Relaxed structures from a DFT study of interstitial H near the interface of amorphous Al2O3 on amorphous InGa3Zn2O8

They can include metastable forms and reference structures, such as a clean host or a free molecule. Learned potentials proposed many of the starting structures, and made any amorphous part.

A periodic cell (52 Al, 30 Ga, 10 In, 158 O and 20 Zn atoms), relaxed in r2SCAN:
270
Lattice="11 0 0 0 11 0 0 0 25.3497" pbc="T T T"
O 7.857 9.37 0.203
Ga 8.326 3.924 0.284
O 0.281 9.909 0.281
In 2.504 3.894 0.442
O 5.579 7.194 0.645
Zn 7.528 0.31 0.661
Zn 3.595 0.673 0.698
Ga 9.577 9.091 0.926
Ga 5.527 5.243 0.96
Ga 3.447 7.355 0.982
O 3.672 5.475 1.124
O 8.947 5.495 1.115
O 5.799 3.199 1.202
O 1.523 7.735 1.174
In 10.997 6.199 1.272
O 8.982 2.844 1.633
O 2.996 2.288 1.69
Zn 10.928 2.869 1.725
O 3.283 10.081 1.716
O 0.345 0.988 1.778
Zn 1.426 9.703 1.917
O 8.979 10.549 2.125
O 6.275 0.35 2.167
O 0.798 4.461 2.331
O 9.866 7.795 2.321
Ga 6.038 2.09 2.619
O 5.991 5.524 2.788
Zn 8.295 6.385 2.771
O 3.934 7.803 2.768
O 7.249 7.995 3.06
Ga 10.269 0.367 3.183
Zn 8.719 3.625 3.347
Ga 5.618 7.298 3.366
Ga 3.836 9.845 3.446
Ga 2.827 2.004 3.476
In 7.288 10.011 3.463
O 0.373 9.828 3.617
O 4.652 2.528 3.872
Zn 4.779 4.569 3.914
O 0.932 6.707 3.851
O 7.271 2.419 3.955
Ga 10.696 8.069 3.971
O 2.845 0.324 4.12
Ga 1.271 4.798 4.097
O 9.997 1.876 4.285
O 8.7 5.231 4.31
Zn 2.778 7.128 4.309
O 5.416 9.738 4.374
O 1.76 2.941 4.595
O 3.108 5.215 4.668
O 8.682 10.673 4.917
O 2.949 8.901 5.025
Ga 8.301 1.501 5.239
O 5.169 7.213 5.181
Zn 1.606 10.345 5.175
Ga 5.495 2.433 5.58
O 5.906 4.249 5.615
O 9.993 7.975 5.629
O 0.517 4.689 5.839
Zn 10.693 2.894 5.925
Ga 4.612 8.846 5.979
O 6.651 1.119 6.146
In 7.802 4.989 6.238
Zn 4.784 5.835 6.41
O 8.745 2.853 6.511
In 2.419 3.824 6.574
Zn 10.748 6.332 6.612
In 9.142 9.571 6.715
O 0.551 10.257 6.726
O 4.056 2.431 6.751
O 4.523 10.443 6.983
O 7.097 9.16 7.201
O 0.948 2.428 7.483
O 9.197 5.72 7.507
O 1.354 7.049 7.46
Ga 6.293 10.788 7.451
O 6.3 6.003 7.65
O 3.633 5.075 7.748
O 4.197 8.044 7.787
Ga 0.871 8.724 7.84
Zn 1.419 0.523 7.931
O 8.885 0.243 8.113
Ga 4.441 1.929 8.472
In 8.036 2.197 8.499
O 10.114 8.793 8.476
O 6.122 1.179 8.732
Zn 2.89 6.682 8.712
Ga 3.84 9.79 8.67
In 6.169 7.821 8.765
O 3.172 0.73 8.932
Ga 5.45 4.829 8.962
O 2.016 9.558 8.969
O 7.128 3.994 9.079
Ga 0.387 2.73 9.281
Zn 8.798 5.094 9.273
O 9.646 3.198 9.528
O 5.507 9.732 9.562
O 0.299 0.852 9.749
O 4.494 3.304 9.684
O 1.609 4.022 9.784
Ga 9.613 10.961 9.837
Ga 9.464 7.919 9.938
O 4.85 6.302 9.972
O 7.739 7.356 10.01
O 10.003 6.242 10.422
Zn 2.136 0.145 10.562
Zn 6.221 0.251 10.619
O 8.192 1.002 10.587
O 2.075 6.959 10.581
Ga 3.052 3.39 10.825
O 9.777 9.48 11.006
In 0.74 5.452 11.168
O 3.124 9.759 11.411
O 2.314 1.867 11.498
In 9.115 2.59 11.679
Zn 7.85 6.302 11.737
Ga 4.449 6.366 11.786
Ga 2.216 8.277 11.895
O 10.9 3.641 11.959
O 3.533 4.692 12.043
O 8.137 4.441 12.149
O 5.241 0.864 12.167
O 6.09 6.885 12.44
O 10.3 1.137 12.858
Ga 1.129 1.499 12.887
Ga 9.867 9.093 12.852
O 3.478 7.417 12.993
O 8.504 7.831 12.996
O 0.631 8.319 12.968
Zn 3.946 10.514 13.04
O 0.716 5.649 13.317
Ga 6.127 1.821 13.418
O 1.976 0.043 13.553
O 7.989 2.106 13.643
Ga 6.746 8.21 13.572
O 5.941 3.638 13.691
Al 0.047 4.081 13.674
Al 7.774 4.065 13.836
Zn 4.082 4.168 13.775
O 6.435 9.989 13.838
O 1.27 2.884 14.058
Al 0.772 7.086 14.275
O 9.688 10.024 14.433
Ga 9.418 0.945 14.587
O 9.532 4.069 14.592
O 7.482 5.583 14.809
O 3.506 9.4 14.782
Al 3.793 7.619 14.907
O 4.204 5.749 15.048
O 5.477 1.341 15.148
O 5.808 7.606 15.143
Al 2.146 10.468 15.214
O 2.121 6.879 15.34
O 10.37 7.274 15.297
Al 6.394 10.812 15.384
O 3.293 3.461 15.5
Al 5.873 5.788 15.648
Al 8.824 6.458 15.676
Al 1.456 2.553 15.82
O 8.024 0.351 15.915
O 10.536 1.921 15.89
Al 2.569 5.168 15.863
Al 9.993 8.985 15.915
O 2.313 1.027 16.026
O 0.728 9.635 16.007
O 0.863 4.312 16.118
O 8.325 8.177 16.096
Al 4.789 2.705 16.159
Al 9.846 3.575 16.382
O 5.833 4.121 16.49
O 5.753 9.763 16.625
Al 6.673 8.198 16.74
O 8.137 2.868 16.947
O 9.024 5.191 16.937
O 4.044 7.714 17.057
O 6.703 6.362 17.216
Al 7.358 4.414 17.363
Al 8.018 1.201 17.477
O 2.903 10.232 17.477
O 2.7 5.293 17.615
Al 4.342 9.343 17.579
O 4.389 1.957 17.67
Al 1.175 9.629 17.734
O 1.608 2.554 17.804
Al 2.742 1.063 17.874
Al 2.871 6.953 18.127
O 10.257 9.123 18.092
O 10.376 3.486 18.212
Al 1.223 4.359 18.196
O 1.472 7.997 18.288
O 6.622 0.591 18.381
O 9.455 0.843 18.452
Al 0.006 1.824 18.533
O 0.196 5.776 18.54
O 6.92 8.511 18.503
O 0.962 0.201 18.578
Al 9.558 5.071 18.934
Al 7.322 6.798 18.951
Al 10.809 7.459 18.968
O 7.58 4.758 19.095
O 9.062 6.865 19.117
Al 5.227 1.536 19.208
Al 9.592 10.298 19.324
O 4.69 9.362 19.387
Al 6.507 9.992 19.53
O 3.438 0.924 19.637
O 3.537 6.804 19.75
O 1.914 4.285 20.033
O 6.037 6.408 20.123
O 6.077 2.826 20.188
O 8.122 10.22 20.245
O 0.541 1.897 20.254
Al 1.1 0.162 20.461
Al 6.228 4.637 20.526
Al 4.95 7.794 20.539
O 5.678 0.376 20.611
O 2.214 9.752 20.588
O 9.893 4.726 20.662
O 0.259 7.487 20.696
Al 3.883 10.508 20.687
Al 3.016 5.477 20.782
O 10.572 10.301 20.762
Al 1.385 3.056 21.207
O 6.323 8.805 21.22
O 4.44 4.564 21.347
Al 0.153 5.82 21.544
Al 1.807 8.17 21.517
Al 6.676 1.688 21.561
O 3.728 8.26 21.822
O 1.922 6.275 21.923
Al 7.701 9.658 21.878
O 8.358 2.372 21.956
O 7.276 4.874 22.026
Al 8.956 4.227 22.09
O 2.754 2.462 22.235
O 1.089 0.414 22.27
O 0.51 3.994 22.397
O 3.964 10.95 22.505
Al 10.71 10.211 22.585
Al 4.208 3.384 22.652
O 9.162 9.082 22.72
O 7.076 0.136 22.755
O 9.868 5.984 22.81
O 5.697 2.45 22.86
O 0.894 8.842 23.029
Al 2.543 0.853 23.054
O 5.084 6.404 23.311
Al 6.646 5.765 23.424
Al 4.274 7.908 23.443
Al 9.333 7.478 23.536
Al 5.436 10.827 23.518
Al 8.771 1.753 23.576
O 10.063 0.562 23.909
O 9.332 3.611 23.931
O 7.641 7.136 23.972
O 5.501 9.124 24.024
Al 0.106 3.992 24.076
O 4.093 3.485 24.421
O 2.963 8.034 24.607
O 2.156 0.581 24.714
Al 5.745 2.588 24.769
O 6.698 4.612 24.824
Al 1.127 8.407 24.777
O 5.181 0.848 24.93
O 7.576 1.95 24.881
O 0.961 5.197 25.004
O 10.336 7.719 24.981
Al 6.653 8.204 25.03
O 0.581 2.63 25.109
Al 0.456 0.768 25.264

A periodic cell (104 Al, 60 Ga, 20 In, 316 O and 40 Zn atoms), relaxed in HSE06:
540
Lattice="11 11 0 -11 11 0 0 0 25.3497" pbc="T T T"
Ga -2.632 3.943 0.222
O -3.138 9.362 0.219
O 7.862 9.362 0.219
Ga -2.632 14.943 0.222
O 0.271 9.9 0.274
O 0.271 20.9 0.274
In 2.527 3.898 0.402
In 2.527 14.898 0.402
O -5.393 7.194 0.704
O 5.607 7.194 0.704
Zn -3.471 11.304 0.699
Zn 7.529 11.304 0.699
Zn -7.419 11.683 0.668
Zn 3.581 11.682 0.668
Ga -1.423 9.082 0.923
Ga -5.463 16.241 0.945
Ga 5.537 16.241 0.945
Ga -1.423 20.082 0.923
Ga 3.437 7.335 0.978
Ga 3.437 18.335 0.978
O -2.057 5.495 1.145
O 3.681 5.467 1.115
O -2.057 16.495 1.145
O 3.681 16.467 1.115
In -0.027 6.191 1.233
O 1.508 7.716 1.171
O -5.217 14.185 1.195
O 5.783 14.185 1.195
In -0.027 17.191 1.233
O 1.509 18.716 1.171
O -2.023 2.862 1.597
O -2.024 13.862 1.597
O 0.332 0.993 1.732
Zn -0.074 2.881 1.655
O -7.727 10.124 1.743
O 3.273 10.124 1.743
O 0.332 11.993 1.732
O -8.037 13.305 1.67
O 2.963 13.305 1.67
Zn -0.074 13.881 1.655
Zn -9.569 9.692 1.885
Zn 1.431 9.692 1.885
O -2.028 10.539 2.142
O 8.972 10.539 2.142
O -4.723 11.354 2.194
O 6.277 11.354 2.194
O 0.735 4.484 2.339
O -1.129 7.799 2.324
O 0.735 15.484 2.339
O -1.129 18.799 2.324
Ga -4.959 13.099 2.614
Ga 6.041 13.1 2.614
O -7.076 7.819 2.748
O 3.924 7.819 2.748
O -5.019 5.518 2.781
Zn -2.701 6.414 2.772
O -5.019 16.518 2.781
Zn -2.701 17.414 2.772
O -3.758 8.002 3.101
O 7.242 8.002 3.101
Ga -0.719 11.387 3.131
Ga 10.281 11.387 3.131
Zn -2.32 3.67 3.281
Ga -5.394 7.295 3.317
Ga 5.606 7.295 3.317
Zn -2.32 14.67 3.281
Ga -7.158 9.884 3.454
Ga 3.841 9.884 3.454
In -3.719 10.009 3.474
In 7.281 10.009 3.474
Ga -8.178 13.024 3.455
Ga 2.822 13.024 3.455
O 0.367 9.843 3.589
O 0.367 20.843 3.589
O 0.942 6.736 3.887
O -3.724 13.445 3.94
O 7.276 13.445 3.94
O -6.352 13.547 3.856
O 4.648 13.547 3.856
Zn -6.23 15.583 3.908
Zn 4.77 15.583 3.908
O 0.942 17.736 3.887
Ga -0.297 8.086 3.961
Ga -0.297 19.086 3.961
Ga 1.254 4.826 4.075
O -8.139 11.363 4.137
O 2.861 11.363 4.137
Ga 1.254 15.826 4.075
O -1.003 1.835 4.284
O -2.317 5.237 4.308
Zn 2.797 7.14 4.291
O -1.003 12.835 4.284
O -2.317 16.237 4.308
Zn 2.797 18.14 4.291
O -5.589 9.751 4.383
O 5.411 9.751 4.383
O 1.754 2.962 4.572
O 1.754 13.962 4.572
O 3.095 5.214 4.662
O 3.095 16.214 4.662
O -8.052 8.921 5.011
O 2.948 8.921 5.011
O -2.386 10.671 4.956
O 8.614 10.671 4.956
O -5.875 7.215 5.143
O 5.125 7.215 5.143
Zn -9.409 10.342 5.116
Zn 1.591 10.342 5.116
Ga -2.703 12.515 5.214
Ga 8.297 12.515 5.214
O -0.977 8.024 5.634
Ga -5.529 13.456 5.562
Ga 5.472 13.456 5.562
O -5.103 15.262 5.622
O 5.897 15.262 5.622
O -0.977 19.024 5.634
O 0.515 4.701 5.817
O 0.515 15.701 5.817
Zn -0.309 2.913 5.869
Zn -0.309 13.913 5.869
Ga -6.398 8.846 5.961
Ga 4.602 8.846 5.961
O -4.369 12.155 6.114
O 6.631 12.155 6.114
In -3.201 4.975 6.211
In -3.201 15.975 6.211
Zn 4.796 5.865 6.421
Zn 4.796 16.865 6.421
O -2.254 2.849 6.504
In 2.431 3.867 6.514
O -2.254 13.849 6.504
In 2.431 14.867 6.514
Zn -0.26 6.34 6.589
Zn -0.26 17.34 6.589
In -1.89 9.574 6.712
In 9.11 9.574 6.712
O 0.578 10.298 6.704
O -6.962 13.447 6.736
O 4.038 13.447 6.736
O 0.578 21.298 6.704
O -6.468 10.435 6.982
O 4.532 10.435 6.982
O -3.91 9.177 7.234
O 7.09 9.177 7.234
Ga -4.701 10.817 7.38
Ga 6.299 10.817 7.38
O 0.953 2.48 7.453
O -1.818 5.716 7.47
O 1.32 7.067 7.48
O 0.953 13.48 7.453
O -1.818 16.716 7.47
O 1.32 18.067 7.48
O 3.612 5.091 7.735
O -4.698 6.01 7.657
O 3.612 16.091 7.735
O -4.698 17.01 7.657
O -6.783 8.041 7.775
O 4.217 8.041 7.775
Ga 0.852 8.757 7.789
Zn -9.511 11.606 7.774
Zn 1.489 11.606 7.774
Ga 0.852 19.757 7.789
O -2.139 11.258 8.101
O 8.861 11.258 8.101
Ga -6.565 12.923 8.445
Ga 4.435 12.923 8.445
O -0.891 8.841 8.476
In -2.959 13.215 8.497
In 8.041 13.215 8.497
O -0.891 19.841 8.476
Zn 2.862 6.697 8.707
Ga -7.141 9.778 8.657
Ga 3.859 9.778 8.657
O -4.882 12.169 8.696
O 6.118 12.169 8.696
Zn 2.862 17.697 8.707
In -4.828 7.824 8.778
In 6.172 7.825 8.778
O -8.961 9.518 8.918
O 2.039 9.518 8.918
O -7.853 11.732 8.878
O 3.147 11.732 8.878
Ga -5.554 15.833 8.95
Ga 5.446 15.833 8.95
O -3.879 3.99 9.065
O -3.879 14.99 9.065
Ga 0.37 2.745 9.224
Zn -2.221 5.129 9.243
Ga 0.37 13.745 9.224
Zn -2.222 16.129 9.243
O -1.349 3.221 9.545
O -1.349 14.221 9.545
O -5.524 9.704 9.622
O 5.476 9.704 9.622
O -6.519 14.301 9.65
O 4.481 14.3 9.65
O 0.26 0.877 9.706
O 0.26 11.877 9.706
Ga -1.406 10.953 9.809
Ga 9.594 10.953 9.809
O 1.6 3.957 9.863
Ga -1.507 7.915 9.928
O 1.6 14.957 9.863
Ga -1.507 18.915 9.928
O -6.141 6.297 9.97
O 4.859 6.297 9.97
O -3.226 7.317 9.975
O -3.226 18.317 9.975
O -0.945 6.239 10.382
Zn -9.064 11.047 10.366
Zn 1.936 11.047 10.366
O -0.945 17.24 10.382
O 2.1 6.907 10.643
Zn -4.71 11.249 10.564
Zn 6.29 11.249 10.564
O -2.784 12.025 10.575
O 8.216 12.024 10.575
O 2.1 17.907 10.643
Ga 3.08 3.349 10.836
Ga 3.08 14.349 10.836
O -1.212 9.481 10.995
O -1.212 20.481 10.995
In 0.719 5.401 11.209
In 0.719 16.401 11.209
O -8.015 9.795 11.346
O 2.985 9.795 11.346
O -8.551 12.747 11.518
O 2.449 12.747 11.518
In -1.84 2.605 11.692
Zn -3.157 6.315 11.749
In -1.84 13.605 11.692
Zn -3.157 17.315 11.749
Ga 4.443 6.361 11.772
Ga 4.443 17.361 11.772
Ga 2.202 8.276 11.906
Ga 2.202 19.276 11.906
O 3.576 4.658 12.05
O 3.576 15.658 12.05
O -0.019 3.553 12.075
O -2.81 4.453 12.149
O -5.669 12.017 12.078
O 5.331 12.017 12.078
O -0.019 14.553 12.075
O -2.81 15.453 12.149
O -4.92 6.91 12.421
O 6.08 6.91 12.421
Zn -7.31 11.143 12.54
Zn 3.69 11.143 12.54
O -0.694 1.066 12.822
Ga 1.084 1.534 12.805
O -0.694 12.066 12.822
Ga 1.084 12.534 12.805
Ga -1.139 9.104 12.852
Ga -1.139 20.104 12.852
O 3.501 7.463 12.987
O -2.495 7.847 12.969
O 0.633 8.325 12.999
O 3.501 18.463 12.987
O -2.495 18.847 12.969
O 0.633 19.325 12.999
O 0.668 5.649 13.309
O 0.668 16.649 13.309
Ga -4.796 12.852 13.424
Ga 6.204 12.851 13.424
O -9.013 11.058 13.523
O 1.987 11.058 13.523
Ga -4.252 8.24 13.552
Ga 6.748 8.24 13.552
O -2.954 13.102 13.624
O 8.046 13.102 13.624
O -4.993 14.658 13.704
O 6.007 14.658 13.704
Al -3.164 4.089 13.841
Al 0.15 4.063 13.84
Zn 4.134 4.134 13.784
O -4.424 10.032 13.799
O 6.576 10.032 13.799
Al -3.164 15.089 13.841
Al 0.15 15.063 13.84
Zn 4.134 15.134 13.784
O 1.374 2.799 14.047
O 1.375 13.799 14.047
Al 0.725 7.067 14.288
Al 0.725 18.067 14.288
O -1.274 10.025 14.44
O 9.726 10.025 14.44
O -1.457 4.027 14.603
Ga -1.54 11.945 14.582
Ga 9.46 11.945 14.582
O -1.457 15.027 14.603
O -3.485 5.606 14.805
Al -7.236 7.502 14.829
Al 3.764 7.502 14.829
O -3.485 16.606 14.805
O 4.224 5.708 15.028
O 4.224 16.708 15.028
O -5.207 7.613 15.105
O 5.793 7.613 15.105
O -7.591 9.304 15.1
O 3.409 9.304 15.1
O -5.462 12.357 15.132
O 5.538 12.357 15.132
Al -8.953 10.477 15.157
Al 2.047 10.477 15.157
O 2.116 6.814 15.281
O -0.647 7.287 15.336
Al -4.5 10.84 15.332
Al 6.5 10.84 15.332
O 2.116 17.814 15.281
O -0.647 18.287 15.336
O 3.329 3.436 15.521
O 3.329 14.436 15.521
Al -5.103 5.793 15.636
Al -5.103 16.793 15.636
Al -2.206 6.498 15.74
Al -2.206 17.497 15.74
Al 1.512 2.518 15.823
Al 1.512 13.518 15.823
O -0.426 1.912 15.88
O 0.857 4.298 15.893
Al 2.56 5.136 15.866
Al -1.014 9.001 15.942
O -2.908 11.378 15.917
O 8.092 11.378 15.917
O -0.426 12.913 15.88
O 0.857 15.299 15.893
Al 2.56 16.136 15.866
Al -1.014 20.001 15.942
O 0.715 9.659 16.04
O 0.715 20.659 16.04
O -2.695 8.221 16.1
O -8.665 11.962 16.053
O 2.335 11.962 16.053
O -2.695 19.221 16.1
Al -6.165 13.703 16.175
Al 4.835 13.703 16.175
Al -1.129 3.573 16.384
Al -1.129 14.573 16.384
O -5.22 9.801 16.533
O 5.78 9.801 16.533
O -5.135 15.131 16.494
O 5.865 15.131 16.494
Al -4.364 8.215 16.748
Al 6.636 8.215 16.748
Al -6.885 9.355 16.745
Al 4.115 9.355 16.745
O -1.943 5.19 16.939
O -1.943 16.19 16.939
O -2.828 2.881 16.964
O -6.893 7.643 17.017
O 4.107 7.643 17.017
O -2.828 13.881 16.964
O -4.247 6.377 17.182
O -4.247 17.377 17.182
Al -3.61 4.429 17.366
Al -3.61 15.429 17.366
Al -2.942 12.219 17.479
Al 8.058 12.219 17.479
O 2.657 5.307 17.61
O -8.042 10.203 17.64
O 2.958 10.203 17.64
O 2.657 16.307 17.61
O -6.598 12.95 17.669
O 4.402 12.95 17.669
O 1.64 2.576 17.772
Al 1.208 9.631 17.771
O 1.64 13.576 17.772
Al 1.208 20.631 17.771
Al -8.225 12.034 17.914
Al 2.776 12.034 17.914
Al 2.939 6.978 18.149
O -0.718 9.13 18.11
Al 2.939 17.978 18.149
O -0.718 20.13 18.11
O -0.576 3.485 18.197
O 1.487 7.967 18.237
O -0.576 14.485 18.197
O 1.487 18.967 18.237
Al 1.278 4.346 18.337
O -4.366 11.623 18.336
O 6.634 11.623 18.336
Al 1.278 15.346 18.337
Al 0.027 1.817 18.529
O -4.067 8.537 18.476
O 6.933 8.537 18.476
O -1.535 11.832 18.479
O 9.465 11.832 18.479
Al 0.027 12.817 18.529
O 0.217 5.745 18.597
O -10.006 11.224 18.58
O 0.994 11.224 18.58
O 0.217 16.745 18.597
Al -3.656 6.837 18.939
Al -3.656 17.837 18.939
Al -1.439 5.074 18.953
Al -0.157 7.45 18.958
Al -1.439 16.074 18.953
Al -0.157 18.45 18.958
O -3.396 4.791 19.087
O -1.911 6.877 19.083
O -3.396 15.791 19.087
O -1.911 17.877 19.083
Al -5.766 12.558 19.214
Al 5.234 12.558 19.214
Al -1.441 10.267 19.339
Al 9.559 10.267 19.339
Al -4.528 10.065 19.394
Al 6.472 10.065 19.394
O -6.19 9.365 19.639
O 4.81 9.365 19.639
O -7.506 11.941 19.666
O 3.494 11.941 19.666
O 3.555 6.802 19.773
O 3.555 17.802 19.773
O 1.975 4.256 20.067
O -4.946 6.444 20.096
O 6.054 6.444 20.096
O -4.942 13.916 20.134
O 6.058 13.916 20.134
O 1.975 15.256 20.067
O 0.574 1.91 20.243
O -2.935 10.096 20.218
O 8.065 10.096 20.218
O 0.574 12.91 20.243
Al -9.917 11.163 20.472
Al 1.083 11.163 20.472
Al -4.763 15.704 20.527
Al 6.237 15.704 20.527
Al -6.001 7.842 20.625
Al 4.999 7.842 20.625
O -8.806 9.751 20.59
O 2.194 9.751 20.59
O -5.189 11.469 20.624
O 5.811 11.469 20.624
O -1.126 4.711 20.677
O 0.277 7.509 20.677
Al -7.13 10.476 20.671
Al 3.87 10.476 20.671
O -1.126 15.711 20.677
O 0.277 18.509 20.677
Al 3.033 5.502 20.819
O -0.462 10.338 20.768
Al 3.033 16.502 20.819
O -0.462 21.338 20.768
Al 1.398 3.044 21.242
Al 1.398 14.044 21.242
O 4.457 4.602 21.39
O 4.457 15.602 21.39
Al 0.134 5.838 21.528
Al 1.818 8.159 21.528
Al -4.334 12.822 21.482
Al 6.666 12.822 21.482
Al 0.133 16.838 21.528
Al 1.818 19.159 21.528
O -4.656 8.613 21.58
O 6.344 8.613 21.58
O 1.89 6.259 21.92
O -7.317 8.209 21.874
O 3.683 8.209 21.874
Al -3.295 9.585 21.879
Al 7.705 9.585 21.879
O 1.89 17.259 21.92
O -3.727 4.883 22.033
O -2.66 13.354 21.976
O 8.34 13.354 21.976
O -3.727 15.883 22.033
Al -2.039 4.224 22.145
Al -2.039 15.224 22.145
O -9.902 11.412 22.267
O 1.098 11.413 22.267
O -8.228 13.454 22.252
O 2.772 13.454 22.252
O 0.502 3.99 22.392
O 0.502 14.99 22.392
O -6.997 10.939 22.476
O 4.003 10.939 22.476
Al -0.282 10.186 22.583
Al -0.282 21.186 22.583
O -1.811 9.065 22.709
Al -6.779 14.387 22.656
Al 4.221 14.387 22.656
O -1.811 20.065 22.709
O -1.129 6.043 22.763
O -3.803 11.108 22.842
O 7.197 11.108 22.842
O -5.291 13.451 22.844
O 5.709 13.451 22.844
O -1.129 17.043 22.763
O 0.905 8.837 23.032
Al -8.432 11.827 23.037
Al 2.568 11.827 23.037
O 0.905 19.837 23.032
Al -4.347 5.776 23.44
O -5.913 6.409 23.42
O 5.087 6.409 23.42
Al -4.347 16.776 23.44
Al -1.671 7.484 23.539
Al -6.708 7.925 23.475
Al 4.292 7.925 23.475
Al -5.535 10.818 23.51
Al 5.465 10.818 23.51
Al -2.474 12.366 23.461
Al 8.526 12.366 23.461
Al -1.671 18.484 23.539
O -1.678 3.782 23.941
O -0.971 11.482 23.865
O 10.029 11.482 23.865
O -1.678 14.782 23.941
O -3.342 7.121 24.024
O -3.342 18.121 24.024
Al 0.088 3.973 24.064
O -5.535 9.155 24.127
O 5.465 9.155 24.127
Al 0.088 14.973 24.064
O -6.891 14.484 24.415
O 4.109 14.484 24.415
O 2.963 8.034 24.63
O 2.963 19.034 24.63
O -8.852 11.556 24.688
O 2.148 11.556 24.688
O -4.305 4.596 24.829
Al 1.127 8.398 24.775
Al -5.235 13.59 24.767
Al 5.765 13.59 24.767
O -4.305 15.596 24.829
Al 1.127 19.398 24.775
O -5.83 11.862 24.899
O 5.17 11.862 24.899
O -3.419 12.907 24.864
O 7.581 12.907 24.864
O 0.969 5.152 25.01
O -0.659 7.711 24.982
Al -4.351 8.197 25.048
Al 6.649 8.197 25.048
O 0.969 16.152 25.01
O -0.659 18.711 24.982
O 0.56 2.598 25.065
O 0.56 13.598 25.065
Al 0.438 0.756 25.216
Al 0.438 11.756 25.216
